Relaxed structures from a DFT study of Fe on Cd's site at the coherent twin boundary on (111) in CdTe (F-43m)

They can include metastable forms and reference structures, such as a clean host or a free molecule. Learned potentials proposed many of the starting structures, and made any amorphous part.

A guest at one site (Cd119FeTe120, charge +1, net moment 5 μB), relaxed in r2SCAN:
240
Lattice="13.9106 -8.0313 0 0 16.0625 0 0 0 37.8799" pbc="T T T"
Cd 4.636 0.039 0
Cd 2.35 3.996 -0.002
Cd 6.921 3.996 -0.001
Te 6.951 -3.985 2.831
Te 11.621 -4.028 2.831
Te 9.28 -0.004 2.817
Te 11.562 4.003 2.831
Te 0.026 8.011 2.831
Te 4.636 8.038 2.816
Te 9.247 8.011 2.831
Te 13.903 8.027 2.816
Te 2.322 12.077 2.83
Te 4.636 0.188 2.902
Te 2.483 3.919 2.902
Te 6.79 3.92 2.902
Cd 9.273 -5.355 3.773
Cd 2.307 -1.312 3.789
Cd 6.964 -1.31 3.788
Cd 11.605 -1.346 3.777
Cd 0.02 2.654 3.789
Fe 4.637 2.676 3.781
Cd 9.252 2.654 3.789
Cd 2.348 6.684 3.788
Cd 6.924 6.686 3.789
Cd 11.579 6.685 3.777
Cd -0.001 10.707 3.773
Cd 4.636 10.722 3.777
Te 4.638 2.676 6.413
Te 9.274 -5.355 6.608
Te 2.33 -1.344 6.614
Te 6.945 -1.344 6.613
Te 11.586 -1.335 6.609
Te 0.002 2.688 6.614
Te 9.273 2.688 6.614
Te 2.31 6.685 6.613
Te 6.965 6.684 6.614
Te 11.599 6.696 6.609
Te 0.001 10.708 6.608
Te 4.637 10.7 6.608
Cd 2.312 1.334 7.535
Cd 6.963 1.333 7.535
Cd 4.637 5.36 7.533
Cd 9.277 -2.68 7.573
Cd 13.895 -2.669 7.585
Cd 11.597 1.337 7.573
Cd 9.29 5.362 7.585
Cd 13.908 5.351 7.573
Cd 2.318 9.373 7.573
Cd 6.957 9.373 7.572
Cd 11.588 9.368 7.573
Cd 4.638 13.366 7.585
Te 11.596 -6.691 10.406
Te 9.271 -2.676 10.406
Te 13.908 -2.675 10.413
Te 2.336 1.348 10.369
Te 6.939 1.348 10.369
Te 11.59 1.34 10.406
Te 4.638 5.334 10.368
Te 9.278 5.356 10.413
Te 2.319 9.366 10.406
Te 6.956 9.366 10.405
Te 0.004 13.387 10.406
Te 4.638 13.381 10.413
Cd 2.321 -1.329 11.35
Cd 6.954 -1.328 11.35
Cd 0.01 2.674 11.35
Cd 9.264 2.674 11.35
Cd 2.327 6.685 11.35
Cd 6.948 6.686 11.35
Cd 9.274 -5.355 11.365
Cd 11.587 -1.335 11.366
Cd 4.637 2.677 11.376
Cd 11.599 6.696 11.367
Cd 0.001 10.708 11.364
Cd 4.638 10.702 11.366
Te 9.275 -5.354 14.194
Te 2.318 -1.332 14.182
Te 6.957 -1.332 14.182
Te 11.593 -1.339 14.195
Te 0.006 2.673 14.182
Te 4.638 2.677 14.197
Te 9.27 2.673 14.182
Te 2.325 6.691 14.182
Te 6.95 6.691 14.182
Te 11.593 6.693 14.196
Te 0.001 10.708 14.194
Te 4.638 10.709 14.195
Cd 6.956 -4.01 15.141
Cd 11.598 -4.019 15.141
Cd 0.001 0 15.149
Cd 4.638 -0.004 15.145
Cd 9.275 0 15.149
Cd 2.316 4.018 15.146
Cd 6.96 4.018 15.145
Cd 11.588 4.012 15.141
Cd 0.006 8.029 15.141
Cd 4.638 8.032 15.149
Cd 9.269 8.029 15.141
Cd 2.319 12.053 15.141
Te 6.956 -4.013 17.977
Te 11.595 -4.017 17.977
Te 0.001 0 17.982
Te 4.638 0 17.979
Te 9.275 0 17.982
Te 2.319 4.016 17.979
Te 6.957 4.016 17.979
Te 11.591 4.015 17.977
Te 0.003 8.03 17.977
Te 4.638 8.032 17.982
Te 9.272 8.03 17.977
Te 2.32 12.05 17.977
Cd 11.591 -6.693 18.929
Cd 4.638 -2.677 18.932
Cd 9.276 -2.679 18.928
Cd 2.32 1.339 18.931
Cd 6.956 1.339 18.93
Cd 11.596 1.338 18.928
Cd 0.001 5.355 18.932
Cd 4.638 5.354 18.931
Cd 9.275 5.354 18.932
Cd 2.319 9.373 18.928
Cd 6.957 9.373 18.929
Cd -0.001 13.384 18.929
Te 11.592 -6.692 21.767
Te 4.638 -2.677 21.77
Te 9.275 -2.677 21.767
Te 2.32 1.339 21.769
Te 6.956 1.339 21.769
Te 11.594 1.339 21.767
Te 0.001 5.355 21.771
Te 4.638 5.354 21.769
Te 9.274 5.354 21.771
Te 2.319 9.371 21.767
Te 6.956 9.371 21.767
Te 0.001 13.385 21.767
Cd 9.274 -5.354 22.716
Cd 2.318 -1.338 22.715
Cd 6.957 -1.338 22.715
Cd 11.592 -1.338 22.715
Cd 0 2.676 22.716
Cd 4.638 2.677 22.717
Cd 9.275 2.676 22.715
Cd 2.32 6.694 22.715
Cd 6.955 6.694 22.715
Cd 11.594 6.694 22.715
Cd 0.001 10.709 22.715
Cd 4.638 10.708 22.714
Te 9.274 -5.354 25.558
Te 2.317 -1.337 25.558
Te 6.957 -1.337 25.558
Te 11.592 -1.338 25.557
Te 0.001 2.675 25.558
Te 4.637 2.677 25.559
Te 9.273 2.675 25.558
Te 2.321 6.694 25.558
Te 6.953 6.693 25.558
Te 11.593 6.693 25.557
Te 0 10.709 25.557
Te 4.637 10.708 25.557
Cd 6.955 -4.014 26.502
Cd 11.594 -4.015 26.502
Cd -0.001 -0.001 26.511
Cd 4.637 0 26.504
Cd 9.275 0 26.51
Cd 2.318 4.016 26.504
Cd 6.956 4.016 26.504
Cd 11.591 4.016 26.502
Cd 0.001 8.03 26.502
Cd 4.637 8.033 26.511
Cd 9.273 8.03 26.502
Cd 2.319 12.048 26.502
Te 6.955 -4.013 29.353
Te 11.594 -4.016 29.353
Te 4.637 0 29.356
Te 9.278 -0.002 29.363
Te 2.318 4.016 29.357
Te 6.955 4.016 29.357
Te 11.59 4.015 29.353
Te 0.002 8.03 29.353
Te 4.637 8.037 29.363
Te 9.272 8.03 29.353
Te 13.906 8.029 29.364
Te 2.319 12.05 29.353
Cd 9.274 -5.354 30.286
Cd 2.318 -1.338 30.296
Cd 6.955 -1.338 30.296
Cd 11.599 -1.342 30.3
Cd 0 2.678 30.296
Cd 4.637 2.677 30.292
Cd 9.273 2.677 30.296
Cd 2.318 6.693 30.296
Cd 6.955 6.693 30.296
Cd 11.585 6.689 30.3
Cd 0 10.709 30.286
Cd 4.637 10.717 30.3
Te 9.273 -5.354 33.133
Te 13.908 -5.355 33.148
Te 6.957 -1.339 33.147
Te 4.636 2.677 33.144
Te 9.275 2.676 33.147
Te 2.318 6.695 33.147
Te 6.954 6.695 33.147
Te -0.001 10.709 33.133
Te 2.316 14.724 33.147
Te 11.608 -1.348 33.15
Te 11.574 6.683 33.151
Te 4.636 10.728 33.151
Cd 4.636 -2.659 34.104
Cd 9.281 -2.679 34.07
Cd 2.317 1.339 34.072
Cd 6.955 1.339 34.072
Cd 11.597 1.333 34.07
Cd 0.015 5.346 34.104
Cd 9.258 5.345 34.105
Cd 4.636 5.355 34.072
Cd 13.902 5.352 34.071
Cd 2.32 9.378 34.07
Cd 6.953 9.378 34.07
Cd 11.586 9.365 34.07
Te 9.285 -2.684 36.921
Te 2.308 1.333 36.933
Te 6.964 1.333 36.933
Te 11.604 1.331 36.921
Te 13.897 5.347 36.921
Te 4.636 5.365 36.933
Te 2.318 9.384 36.921
Te 6.954 9.384 36.921
Te 11.578 9.363 36.921
Te 4.636 -2.644 36.963
Te 0.027 5.338 36.964
Te 9.244 5.338 36.964
Cd 4.636 8.053 37.85
Cd 6.96 -4.004 37.865
Cd 11.598 -4.026 37.865
Cd 9.292 -0.011 37.851
Cd 11.584 4.004 37.865
Cd 0.012 8.031 37.865
Cd 9.26 8.031 37.865
Cd 13.89 8.02 37.85
Cd 2.312 12.059 37.864

A guest at one site (Cd119FeTe120, charge +1, net moment 5 μB), relaxed in r2SCAN:
240
Lattice="13.9106 -8.0313 0 0 16.0625 0 0 0 37.8799" pbc="T T T"
Cd 11.622 -4.022 0.003
Cd 4.615 -0.022 0.004
Cd 2.289 4.009 0.004
Cd 11.583 4.045 0.004
Cd 9.294 8.009 0.003
Cd 2.327 12.077 0.003
Te 0 0 2.624
Te 6.947 -4.011 2.826
Te 11.583 -4.024 2.828
Te 4.635 0.013 2.828
Te 9.275 0 2.82
Te 2.329 4.008 2.829
Te 6.965 4.021 2.826
Te 11.605 4.012 2.828
Te 0.001 8.022 2.826
Te 4.638 8.032 2.82
Te 9.277 8.044 2.828
Te 2.307 12.043 2.828
Cd 2.324 -1.341 3.743
Cd 0.001 2.684 3.744
Cd 11.587 6.69 3.744
Cd 9.257 -5.344 3.794
Cd 6.96 -1.337 3.783
Cd 11.59 -1.336 3.783
Cd 4.655 2.687 3.795
Cd 9.274 2.673 3.783
Cd 2.323 6.696 3.783
Cd 6.953 6.695 3.783
Cd 0.001 10.689 3.795
Cd 4.638 10.705 3.783
Te 9.269 -5.351 6.618
Te 2.297 -1.326 6.572
Te 6.95 -1.332 6.61
Te 11.59 -1.347 6.61
Te 0.001 2.652 6.573
Te 4.643 2.68 6.619
Te 9.283 2.679 6.61
Te 2.322 6.685 6.611
Te 6.962 6.699 6.61
Te 11.615 6.705 6.572
Te 0.001 10.702 6.619
Te 4.629 10.71 6.61
Cd 4.621 -2.667 7.548
Cd 0.001 5.335 7.549
Cd 9.292 5.364 7.548
Cd 11.589 -6.69 7.567
Cd 9.266 -2.673 7.576
Cd 2.324 1.341 7.567
Cd 6.964 1.344 7.576
Cd 11.594 1.33 7.576
Cd 4.646 5.358 7.576
Cd 2.319 9.361 7.576
Cd 6.949 9.375 7.576
Cd 0.001 13.381 7.567
Te 11.593 -6.693 10.401
Te 4.63 -2.673 10.389
Te 9.271 -2.676 10.41
Te 2.318 1.338 10.401
Te 6.959 1.341 10.41
Te 11.593 1.335 10.41
Te 0 5.346 10.389
Te 4.641 5.356 10.41
Te 9.281 5.358 10.389
Te 2.318 9.366 10.41
Te 6.953 9.372 10.41
Te 0 13.386 10.401
Cd 9.274 -5.354 11.359
Cd 2.318 -1.338 11.361
Cd 6.948 -1.339 11.358
Cd 11.597 -1.345 11.358
Cd 0 2.676 11.361
Cd 4.637 2.677 11.359
Cd 9.278 2.684 11.358
Cd 2.315 6.686 11.358
Cd 6.963 6.693 11.358
Cd 11.593 6.693 11.361
Cd 0 10.709 11.359
Cd 4.634 10.715 11.358
Te 9.275 -5.355 14.193
Te 2.319 -1.339 14.194
Te 6.953 -1.34 14.192
Te 11.595 -1.34 14.192
Te 0 2.677 14.194
Te 4.636 2.676 14.193
Te 9.274 2.68 14.192
Te 2.317 6.691 14.192
Te 6.958 6.692 14.192
Te 11.592 6.693 14.194
Te 0 10.709 14.193
Te 4.637 10.711 14.192
Cd 6.956 -4.016 15.145
Cd 11.592 -4.016 15.146
Cd 0 0 15.144
Cd 4.637 0 15.146
Cd 9.274 0 15.137
Cd 2.319 4.015 15.146
Cd 6.954 4.015 15.145
Cd 11.593 4.015 15.146
Cd 0 8.032 15.145
Cd 4.637 8.031 15.138
Cd 9.274 8.031 15.146
Cd 2.319 12.047 15.146
Te 6.956 -4.016 17.983
Te 11.592 -4.016 17.984
Te 0 0 17.982
Te 4.637 0 17.984
Te 9.274 0 17.978
Te 2.319 4.015 17.984
Te 6.955 4.015 17.983
Te 11.592 4.015 17.984
Te 0 8.032 17.983
Te 4.637 8.031 17.978
Te 9.274 8.031 17.984
Te 2.318 12.047 17.984
Cd 11.593 -6.693 18.93
Cd 4.637 -2.677 18.929
Cd 9.274 -2.676 18.93
Cd 2.318 1.338 18.93
Cd 6.957 1.338 18.93
Cd 11.591 1.338 18.93
Cd 0 5.354 18.929
Cd 4.637 5.356 18.93
Cd 9.273 5.354 18.929
Cd 2.32 9.369 18.93
Cd 6.954 9.369 18.93
Cd 0 13.386 18.93
Te 11.593 -6.693 21.773
Te 4.637 -2.677 21.771
Te 9.274 -2.676 21.773
Te 2.318 1.338 21.773
Te 6.956 1.337 21.773
Te 11.591 1.338 21.773
Te 0 5.354 21.771
Te 4.637 5.355 21.773
Te 9.274 5.354 21.771
Te 2.32 9.369 21.773
Te 6.954 9.369 21.772
Te 0 13.386 21.773
Cd 9.273 -5.354 22.711
Cd 2.319 -1.339 22.715
Cd 6.954 -1.34 22.716
Cd 11.593 -1.339 22.716
Cd 0 2.677 22.715
Cd 4.637 2.677 22.711
Cd 9.273 2.678 22.716
Cd 2.317 6.692 22.716
Cd 6.956 6.691 22.716
Cd 11.592 6.692 22.715
Cd 0 10.708 22.711
Cd 4.637 10.709 22.716
Te 9.276 -5.356 25.558
Te 2.319 -1.339 25.562
Te 6.953 -1.342 25.563
Te 11.596 -1.339 25.562
Te 0 2.678 25.562
Te 4.635 2.676 25.558
Te 9.271 2.68 25.562
Te 2.315 6.693 25.563
Te 6.957 6.689 25.562
Te 11.591 6.692 25.562
Te 0 10.711 25.558
Te 4.639 10.711 25.562
Cd 6.961 -4.019 26.509
Cd 11.591 -4.016 26.505
Cd 0 0 26.5
Cd 4.637 0.001 26.505
Cd 9.274 0 26.495
Cd 2.319 4.015 26.505
Cd 6.949 4.012 26.509
Cd 11.593 4.015 26.504
Cd 0 8.038 26.509
Cd 4.637 8.031 26.495
Cd 9.274 8.032 26.504
Cd 2.317 12.046 26.504
Te 9.274 0 29.348
Te 4.637 8.031 29.348
Te 6.972 -4.025 29.365
Te 11.593 -4.013 29.362
Te 0 0 29.358
Te 4.639 -0.002 29.362
Te 2.318 4.018 29.362
Te 6.938 4.006 29.366
Te 11.589 4.015 29.361
Te 9.272 8.029 29.361
Te 0 8.051 29.366
Te 2.321 12.046 29.361
Cd 9.289 -5.363 30.318
Cd 2.319 -1.339 30.286
Cd 6.961 -1.344 30.286
Cd 11.594 -1.331 30.286
Cd 0 2.678 30.286
Cd 4.621 2.668 30.319
Cd 9.266 2.675 30.286
Cd 2.317 6.701 30.286
Cd 6.949 6.687 30.286
Cd 11.592 6.692 30.286
Cd 0 10.726 30.318
Cd 4.644 10.706 30.286
Te 2.328 -1.344 33.146
Te 6.968 -1.346 33.135
Te 11.592 -1.324 33.136
Te 0 2.689 33.147
Te 9.261 2.67 33.135
Te 2.318 6.707 33.136
Te 6.943 6.686 33.135
Te 11.582 6.687 33.146
Te 4.649 10.701 33.135
Te 9.301 -5.37 33.177
Te 4.609 2.661 33.177
Te 0 10.741 33.177
Cd 11.625 -6.712 34.09
Cd 4.656 -2.688 34.066
Cd 9.286 -2.678 34.08
Cd 2.285 1.319 34.09
Cd 6.948 1.328 34.08
Cd 11.586 1.35 34.08
Cd 9.254 5.343 34.065
Cd 0 5.376 34.065
Cd 4.624 5.354 34.08
Cd 2.324 9.381 34.08
Cd 6.962 9.359 34.079
Cd 0 13.424 34.09
Te 4.644 -2.681 36.911
Te 9.299 -2.697 36.925
Te 6.925 1.327 36.926
Te 11.597 1.37 36.925
Te 4.612 5.334 36.926
Te 0.001 5.362 36.911
Te 9.267 5.35 36.911
Te 2.314 9.402 36.925
Te 6.985 9.358 36.925
Te 11.756 -6.787 36.994
Te 2.154 1.244 36.994
Te 0 13.575 36.994
Cd 6.968 -4.023 37.873
Fe 0 0 37.871
Cd 9.274 0 37.865
Cd 6.943 4.008 37.873
Cd 0 8.045 37.873
Cd 4.637 8.031 37.864
